Relaxed point defects in NaLiTe (Pnma)

Each is one defect in a periodic cell, named by the atoms that it adds and removes. Nearby atoms may have rearranged, and its site needn't be the most stable one. Unless it was free, the lattice is the bulk crystal's, which may come from another functional.

Sb in place of one Te atom (Li16Na16SbTe15, charge +3), loosely relaxed in r2SCAN+rVV10:
48
Lattice="-7.6467 0 8.2914 -7.6467 0 -8.2914 -7.6467 -9.123 0" pbc="T T T"
Li -14.308 -8.018 -7.725
Na -11.717 -5.561 -6.771
Na -7.808 -1.146 -5.68
Te -13.121 -7.988 -5.179
Te -13.251 -3.487 -4.984
Li -10.472 -3.395 -4.622
Li -12.581 -5.753 -3.678
Li -4.868 -1.155 -3.619
Li -12.679 -1.235 -3.509
Te -9.813 -1.04 -3.201
Te -9.898 -5.63 -3.092
Na -15.103 -8.084 -2.739
Na -15.283 -3.358 -2.652
Na -7.546 -3.365 -2.515
Na -11.272 -8.091 -1.799
Na -19.184 -8.001 -1.601
Na -11.284 -3.251 -1.495
Te -5.738 -1.239 -0.981
Te -5.987 -5.768 -0.899
Te -13.651 -1.202 -0.889
Li -16.569 -5.454 -0.697
Te -13.843 -6.033 -0.624
Li -8.812 -5.668 -0.529
Li -8.454 -1.076 -0.538
Li -12.724 -8.231 0.576
Li -6.531 -3.456 0.556
Li -14.305 -3.439 0.652
Te -9.635 -7.989 0.859
Te -17.105 -3.414 0.913
Te -9.372 -3.309 0.892
Sb -15.595 -7.631 1.163
Na -11.536 -5.496 1.62
Na -3.921 -1.419 1.619
Na -11.722 -1.29 1.573
Na -7.81 -5.72 2.578
Na -7.7 -1.403 2.635
Na -15.588 -5.209 2.937
Te -13.552 -7.96 3.155
Te -13.239 -3.408 3.278
Li -10.308 -7.99 3.509
Li -18.028 -7.868 3.64
Li -10.389 -3.399 3.562
Li -12.683 -5.632 4.762
Te -9.698 -1.091 4.9
Te -9.829 -5.758 5.039
Na -15.326 -7.964 5.786
Na -11.385 -3.441 6.669
Li -8.861 -1.153 7.673

Sb in place of one Te atom (Li32Na32SbTe31, charge -1), relaxed in r2SCAN+rVV10:
96
Lattice="7.6467 -9.123 8.2914 -7.6467 -9.123 8.2914 7.6467 -9.123 -8.2914" pbc="T T T"
Na 7.527 -10.257 -5.678
Te 9.731 -12.536 -5.04
Li 4.896 -12.537 -4.737
Li 4.921 -7.983 -4.728
Te 5.548 -10.268 -3.245
Na 7.752 -12.551 -2.585
Na 3.927 -7.983 -1.552
Na 3.941 -12.558 -1.529
Te 1.7 -14.82 -0.904
Te 9.403 -14.795 -0.904
Te 1.719 -10.262 -0.879
Te 1.72 -5.704 -0.879
Li 6.543 -10.254 -0.585
Li 6.536 -14.865 -0.541
Li 1.103 -17.106 0.595
Li 8.663 -17.107 0.592
Li 1.087 -12.555 0.596
Li 8.719 -12.55 0.597
Li 1.078 -7.983 0.607
Li 1.087 -3.411 0.596
Sb 5.917 -17.107 0.893
Te 13.555 -17.106 0.887
Te 5.908 -12.5 0.89
Te 5.896 -7.983 0.896
Na 11.329 -19.377 1.55
Na 3.766 -19.314 1.487
Na 3.767 -14.897 1.487
Na 11.329 -14.836 1.549
Na 3.697 -10.264 1.553
Na 3.697 -5.702 1.553
Na 7.459 -19.305 2.579
Na 7.459 -14.908 2.577
Na -0.119 -14.833 2.615
Na -0.123 -10.277 2.619
Na 7.52 -10.268 2.605
Na -0.123 -5.689 2.62
Te 9.714 -21.658 3.26
Te 2.043 -17.106 3.284
Te 9.778 -17.106 3.284
Te 2.086 -12.554 3.251
Te 9.714 -12.554 3.26
Te 2.058 -7.983 3.285
Li 4.91 -21.652 3.546
Li 4.933 -17.106 3.495
Li 4.911 -12.559 3.546
Li -2.751 -12.552 3.554
Li -2.737 -7.983 3.571
Li 4.891 -7.983 3.558
Li 2.726 -19.38 4.732
Li 10.365 -19.387 4.743
Li 2.727 -14.832 4.732
Li 10.365 -14.825 4.743
Li 2.715 -10.275 4.743
Li 2.715 -5.692 4.743
Te -2.099 -14.821 5.047
Te -2.108 -10.286 5.016
Te 5.543 -10.258 5.026
Te -2.108 -5.681 5.016
Te 5.541 -19.398 5.079
Te 5.541 -14.815 5.079
Na 7.746 -21.663 5.694
Na 0.1 -17.106 5.708
Na 7.747 -17.107 5.667
Na 0.106 -12.539 5.706
Na 7.746 -12.549 5.694
Na 0.048 -7.983 5.812
Na 3.932 -21.662 6.748
Na 3.932 -17.106 6.738
Na 3.932 -12.55 6.747
Na -3.705 -12.531 6.763
Na -3.657 -7.984 6.811
Na 3.908 -7.984 6.752
Te 1.721 -19.377 7.409
Te 1.721 -14.834 7.409
Te -5.947 -10.27 7.387
Te 1.757 -10.295 7.387
Li 6.535 -23.948 7.696
Li 6.541 -19.389 7.715
Li -1.103 -14.835 7.707
Li 6.541 -14.823 7.715
Li 6.535 -10.265 7.696
Li -1.109 -10.226 7.75
Li 1.079 -17.106 8.887
Li 1.072 -12.539 8.889
Te 5.904 -21.676 9.193
Te 5.903 -17.106 9.193
Te -1.739 -12.59 9.183
Te 5.904 -12.537 9.192
Na 3.697 -19.394 9.844
Na 3.697 -14.818 9.844
Na -0.127 -14.821 10.896
Te 2.078 -17.106 11.544
Li 2.723 -19.386 13.033
Li 2.723 -14.826 13.033
Te -2.103 -14.83 13.318
Na 0.108 -17.106 13.987

Sb in place of one Te atom (Li32Na32SbTe31, charge +1), relaxed in r2SCAN+rVV10:
96
Lattice="7.6467 -9.123 8.2914 -7.6467 -9.123 8.2914 7.6467 -9.123 -8.2914" pbc="T T T"
Na 7.55 -10.284 -5.725
Te 9.736 -12.549 -5.072
Li 5.199 -7.983 -4.783
Li 4.916 -12.563 -4.739
Te 5.457 -10.224 -3.314
Na 7.763 -12.534 -2.638
Na 3.93 -12.551 -1.532
Na 3.948 -7.989 -1.478
Te 9.458 -14.756 -1.014
Te 1.718 -10.251 -0.951
Te 1.719 -5.717 -0.952
Te 1.767 -14.849 -0.854
Li 6.538 -10.225 -0.624
Li 6.709 -14.83 -0.502
Li 8.955 -17.103 0.183
Li 8.75 -12.517 0.543
Li 1.088 -17.105 0.599
Li 1.1 -12.535 0.582
Li 1.081 -7.983 0.573
Li 1.102 -3.431 0.581
Te 13.498 -17.105 0.882
Te 5.907 -12.493 0.859
Te 5.928 -7.983 0.896
Sb 6.448 -17.106 1.334
Na 11.322 -19.43 1.488
Na 11.32 -14.779 1.49
Na 3.7 -10.253 1.491
Na 3.701 -5.711 1.49
Na 3.761 -19.439 1.615
Na 3.757 -14.767 1.616
Na -0.099 -14.803 2.567
Na -0.12 -10.262 2.634
Na 7.535 -10.244 2.584
Na -0.119 -5.703 2.632
Na 7.41 -19.743 2.716
Na 7.407 -14.467 2.717
Te 9.039 -17.104 2.895
Te 9.749 -21.709 3.237
Te 2.145 -17.104 3.208
Te 2.087 -12.536 3.221
Te 9.748 -12.503 3.238
Te 2.121 -7.982 3.2
Li 4.944 -7.982 3.528
Li 4.887 -21.716 3.57
Li -2.732 -12.525 3.553
Li 4.886 -12.493 3.571
Li -2.727 -7.983 3.568
Li 4.949 -17.103 3.69
Li 2.727 -19.399 4.731
Li 10.259 -19.435 4.701
Li 2.728 -14.81 4.731
Li 10.255 -14.781 4.699
Li 2.775 -10.27 4.67
Li 2.776 -5.692 4.669
Te -2.191 -14.866 4.977
Te 5.604 -10.252 5.027
Te 5.509 -19.439 5.115
Te 5.509 -14.769 5.116
Te -2.077 -10.252 5.112
Te -2.075 -5.713 5.112
Na 0.14 -7.983 5.589
Na 7.764 -21.702 5.725
Na 0.158 -17.104 5.671
Na 7.634 -17.107 5.738
Na 0.115 -12.555 5.655
Na 7.763 -12.512 5.725
Na 3.965 -21.659 6.746
Na 3.965 -12.55 6.745
Na -3.73 -7.983 6.669
Na 3.998 -7.981 6.65
Na 3.924 -17.105 6.789
Na -3.717 -12.539 6.755
Te 1.812 -10.329 7.278
Te 1.699 -19.373 7.362
Te 1.7 -14.836 7.362
Te -5.88 -10.238 7.438
Li 6.554 -23.948 7.704
Li 6.547 -19.402 7.733
Li -1.11 -14.863 7.667
Li 6.548 -14.81 7.734
Li 6.555 -10.263 7.704
Li -0.938 -10.257 7.789
Li 1.104 -12.569 8.833
Li 1.088 -17.105 8.87
Te -1.74 -12.594 9.149
Te 5.931 -21.667 9.204
Te 5.922 -17.106 9.207
Te 5.931 -12.545 9.204
Na 3.7 -19.372 9.801
Na 3.701 -14.84 9.8
Na -0.111 -14.844 10.874
Te 2.109 -17.107 11.534
Li 2.737 -19.372 13.037
Li 2.738 -14.841 13.036
Te -2.043 -14.835 13.318
Na 0.142 -17.106 13.965

Sb in place of one Te atom (Li32Na32SbTe31, atomic moments summing to 0.4 μB), relaxed in r2SCAN+rVV10:
96
Lattice="7.6467 -9.123 8.2914 -7.6467 -9.123 8.2914 7.6467 -9.123 -8.2914" pbc="T T T"
Na 7.535 -10.261 -5.684
Te 9.734 -12.543 -5.034
Li 4.896 -7.982 -4.753
Li 4.912 -12.537 -4.741
Te 5.536 -10.243 -3.267
Na 7.757 -12.543 -2.596
Na 3.939 -12.539 -1.547
Na 3.938 -7.982 -1.534
Te 1.751 -14.834 -0.883
Te 9.391 -14.814 -0.898
Te 1.73 -10.256 -0.896
Te 1.729 -5.707 -0.897
Li 6.542 -14.816 -0.575
Li 6.548 -10.245 -0.597
Li 8.84 -17.098 0.521
Li 1.105 -17.105 0.595
Li 1.1 -12.544 0.594
Li 8.731 -12.534 0.59
Li 1.09 -7.982 0.599
Li 1.101 -3.42 0.594
Sb 5.934 -17.104 0.94
Te 13.556 -17.104 0.895
Te 5.911 -12.493 0.888
Te 5.907 -7.982 0.896
Na 11.352 -19.405 1.527
Na 11.352 -14.804 1.527
Na 3.701 -10.253 1.549
Na 3.702 -5.71 1.548
Na 3.739 -19.424 1.565
Na 3.73 -14.782 1.567
Na 7.483 -19.442 2.622
Na -0.112 -14.824 2.607
Na 7.479 -14.773 2.621
Na -0.116 -10.263 2.613
Na 7.526 -10.254 2.606
Na -0.117 -5.7 2.615
Te 2.111 -17.104 3.236
Te 9.675 -17.106 3.202
Te 9.735 -21.67 3.251
Te 2.088 -12.541 3.259
Te 9.734 -12.542 3.251
Te 2.082 -7.981 3.269
Li -2.736 -12.551 3.549
Li -2.728 -7.982 3.547
Li 4.915 -21.677 3.563
Li 4.946 -17.105 3.582
Li 4.915 -12.532 3.565
Li 4.911 -7.982 3.557
Li 2.736 -19.386 4.739
Li 10.355 -19.383 4.724
Li 2.734 -14.823 4.74
Li 10.353 -14.828 4.723
Li 2.723 -10.263 4.738
Li 2.725 -5.698 4.735
Te -2.111 -14.844 5.024
Te -2.102 -10.28 5.022
Te -2.101 -5.687 5.025
Te 5.546 -19.406 5.082
Te 5.544 -14.804 5.083
Te 5.553 -10.257 5.052
Na 7.759 -21.671 5.698
Na 0.127 -17.104 5.677
Na 7.736 -17.105 5.696
Na 0.109 -12.545 5.698
Na 7.757 -12.541 5.697
Na 0.068 -7.983 5.723
Na -3.71 -12.549 6.743
Na -3.682 -7.985 6.699
Na 3.948 -7.98 6.73
Na 3.942 -21.661 6.758
Na 3.94 -17.105 6.757
Na 3.943 -12.546 6.76
Te 1.723 -19.379 7.396
Te 1.724 -14.829 7.396
Te -5.899 -10.255 7.406
Te 1.736 -10.268 7.397
Li 6.563 -23.95 7.705
Li 6.555 -19.389 7.714
Li -1.099 -14.842 7.694
Li 6.555 -14.82 7.714
Li -1.117 -10.271 7.713
Li 6.562 -10.259 7.705
Li 1.087 -17.105 8.883
Li 1.084 -12.553 8.881
Te 5.922 -21.674 9.186
Te 5.915 -17.105 9.186
Te -1.734 -12.596 9.179
Te 5.922 -12.535 9.188
Na 3.707 -19.386 9.827
Na 3.707 -14.824 9.827
Na -0.12 -14.833 10.896
Te 2.092 -17.104 11.547
Li 2.727 -19.389 13.023
Li 2.728 -14.822 13.025
Te -2.09 -14.829 13.34
Na 0.12 -17.105 13.985

Sb in place of one Te atom (Li32Na32SbTe31, charge +2, atomic moments summing to 0.5 μB), relaxed in r2SCAN+rVV10:
96
Lattice="7.6467 -9.123 8.2914 -7.6467 -9.123 8.2914 7.6467 -9.123 -8.2914" pbc="T T T"
Na 7.56 -10.296 -5.723
Te 9.739 -12.557 -5.053
Li 5.272 -7.981 -4.765
Li 4.95 -12.574 -4.731
Te 5.492 -10.227 -3.303
Na 7.78 -12.531 -2.657
Na 3.936 -12.56 -1.543
Na 3.953 -7.974 -1.492
Te 9.456 -14.777 -0.983
Te 1.753 -14.836 -0.864
Te 1.728 -10.247 -0.949
Te 1.734 -5.708 -0.933
Li 6.728 -14.752 -0.636
Li 6.548 -10.252 -0.621
Li 9.046 -17.131 0.219
Li 1.079 -17.098 0.597
Li 1.093 -12.515 0.578
Li 8.762 -12.537 0.561
Li 1.103 -7.983 0.582
Li 1.107 -3.44 0.595
Te 13.502 -17.101 0.893
Te 5.904 -12.583 0.886
Te 5.934 -7.983 0.887
Sb 6.536 -17.102 1.436
Na 11.374 -19.455 1.496
Na 11.363 -14.753 1.494
Na 3.693 -10.252 1.501
Na 3.702 -5.713 1.52
Na 3.658 -19.456 1.63
Na 3.646 -14.736 1.606
Na -0.101 -14.781 2.56
Na -0.119 -10.247 2.628
Na 7.557 -10.241 2.603
Na -0.104 -5.724 2.629
Na 7.473 -19.826 2.81
Na 7.438 -14.393 2.846
Te 9.038 -17.097 2.929
Te 9.784 -21.709 3.247
Te 2.134 -17.092 3.207
Te 2.078 -12.52 3.222
Te 9.773 -12.504 3.245
Te 2.135 -7.984 3.214
Li -2.698 -7.992 3.548
Li 4.951 -7.984 3.534
Li 4.876 -21.703 3.585
Li -2.705 -12.509 3.558
Li 4.861 -12.495 3.598
Li 4.898 -17.065 3.74
Li 2.713 -19.393 4.745
Li 2.709 -14.792 4.75
Li 2.792 -10.267 4.681
Li 2.781 -5.705 4.685
Li 10.325 -19.47 4.751
Li 10.316 -14.734 4.758
Te -2.164 -14.858 4.988
Te 5.609 -10.255 5.031
Te 5.506 -19.415 5.091
Te 5.499 -14.765 5.136
Te -2.066 -10.239 5.124
Te -2.07 -5.729 5.111
Na 0.124 -12.559 5.647
Na 0.177 -7.981 5.585
Na 7.776 -21.714 5.737
Na 0.167 -17.103 5.698
Na 7.625 -17.091 5.785
Na 7.778 -12.484 5.76
Na -3.82 -7.984 6.602
Na 3.963 -21.656 6.744
Na 4.025 -7.985 6.656
Na 3.908 -17.093 6.808
Na -3.707 -12.51 6.771
Na 3.988 -12.548 6.793
Te 1.833 -10.331 7.302
Te 1.697 -19.387 7.383
Te 1.694 -14.828 7.387
Te -5.887 -10.241 7.44
Li 6.545 -23.944 7.701
Li 6.557 -19.398 7.72
Li -1.1 -14.836 7.673
Li 6.565 -14.803 7.745
Li -0.892 -10.281 7.693
Li 6.554 -10.256 7.71
Li 1.125 -12.561 8.848
Li 1.094 -17.108 8.884
Te 5.925 -21.657 9.19
Te 5.938 -17.108 9.185
Te -1.733 -12.501 9.177
Te 5.944 -12.545 9.215
Na 3.713 -19.376 9.784
Na 3.718 -14.844 9.8
Na -0.089 -14.845 10.892
Te 2.136 -17.108 11.553
Li 2.744 -19.382 13.041
Li 2.744 -14.833 13.038
Te -2.047 -14.825 13.315
Na 0.128 -17.091 13.955
